Relaxed crystal structures

Li7TaO6 (R3), relaxed in r2SCANh:
{"group": "R3", "cell": {"a": 5.502, "c": 14.542}, "sites": [["Li", "3a", 0, 0, 0], ["Li", "9b", 0.0056, 0.3894, 0.4621], ["Li", "9b", 0.0167, 0.7295, 0.564], ["Ta", "3a", 0, 0, 0.3475], ["O", "9b", 0.0489, 0.6765, 0.0949], ["O", "9b", 0.0557, 0.354, 0.9321]]}

Li7BiO6 (R3), relaxed in r2SCANh:
{"group": "R3", "cell": {"a": 5.587, "c": 14.987}, "sites": [["Li", "3a", 0, 0, 0], ["Li", "9b", 0.0054, 0.3873, 0.4652], ["Li", "9b", 0.0124, 0.7271, 0.5653], ["Bi", "3a", 0, 0, 0.35], ["O", "9b", 0.0435, 0.6774, 0.1018], ["O", "9b", 0.0498, 0.3439, 0.9322]]}

Na7SbO6 (R3), relaxed in r2SCANh:
{"group": "R3", "cell": {"a": 6.391, "c": 15.185}, "sites": [["Na", "3a", 0, 0, 0], ["Na", "9b", 0.006, 0.3998, 0.4513], ["Na", "9b", 0.022, 0.7501, 0.5753], ["Sb", "3a", 0, 0, 0.3462], ["O", "9b", 0.0708, 0.6649, 0.0872], ["O", "9b", 0.0855, 0.3816, 0.9386]]}

Li7SbO6 (R3), relaxed in r2SCANh:
{"group": "R3", "cell": {"a": 5.516, "c": 14.468}, "sites": [["Li", "3a", 0, 0, 0], ["Li", "9b", 0.0056, 0.3906, 0.4608], ["Li", "9b", 0.0166, 0.7324, 0.5647], ["Sb", "3a", 0, 0, 0.3472], ["O", "9b", 0.0486, 0.6738, 0.0957], ["O", "9b", 0.0577, 0.3544, 0.9324]]}

Li7NbO6 (R3), relaxed in r2SCANh:
{"group": "R3", "cell": {"a": 5.5, "c": 14.537}, "sites": [["Li", "3a", 0, 0, 0], ["Li", "9b", 0.0062, 0.3887, 0.4621], ["Li", "9b", 0.0155, 0.7282, 0.5644], ["Nb", "3a", 0, 0, 0.3478], ["O", "9b", 0.0489, 0.677, 0.095], ["O", "9b", 0.0552, 0.3534, 0.9321]]}

Na7BiO6 (R3), relaxed in r2SCANh:
{"group": "R3", "cell": {"a": 6.489, "c": 15.504}, "sites": [["Na", "3a", 0, 0, 0], ["Na", "9b", 0.0091, 0.3975, 0.451], ["Na", "9b", 0.0186, 0.7447, 0.5735], ["Bi", "3a", 0, 0, 0.3453], ["O", "9b", 0.0637, 0.6689, 0.0889], ["O", "9b", 0.075, 0.3694, 0.9358]]}
